Relaxed surfaces of LiFeCo2 (P4/mmm)

Miller indices refer to the conventional cell with roughly a = 2.8 Å, c = 5.6 Å. A slab's termination, or an adsorbate's site, needn't be the most stable one. Unless it was free, the lattice is the bulk crystal's, which may come from another functional.

A (001) slab (6 Co, 3 Fe and 3 Li atoms, net moment 18.4 μB), relaxed in r2SCAN with the first 4 atoms held:
12
Lattice="2.9221 0 0 0 2.9221 0 0 0 28.4591" pbc="T T F"
Co 1.461 1.461 12.259
Fe 0 0 13.605
Co 1.461 1.461 14.951
Li 0 0 16.2
Co 1.461 1.461 7.167
Fe 0 0 8.38
Co 1.461 1.461 9.789
Li 0 0 11.014
Co 1.461 1.461 17.419
Fe 0 0 18.823
Co 1.461 1.461 20.057
Li 0 0 21.619

A (001) slab (12 Co, 6 Fe and 6 Li atoms, net moment 37.2 μB), relaxed in r2SCAN:
24
Lattice="2.9221 0 0 0 5.8441 0 0 0 29.7082" pbc="T T F"
Li 0 0 6.826
Co 1.461 1.627 8.343
Co 1.461 4.217 8.343
Fe 0 0 9.508
Fe 0 2.922 9.708
Co 1.461 1.389 10.999
Co 1.461 4.455 10.999
Li 0 2.922 12.234
Li 0 0 12.265
Co 1.461 1.487 13.505
Co 1.461 4.357 13.505
Fe 0 0 14.834
Fe 0 2.922 14.875
Co 1.461 1.435 16.203
Co 1.461 4.409 16.203
Li 0 2.922 17.443
Li 0 0 17.474
Co 1.461 1.533 18.709
Co 1.461 4.311 18.709
Fe 0 0 20
Fe 0 2.922 20.2
Co 1.461 1.295 21.365
Co 1.461 4.55 21.365
Li 0 2.922 22.882
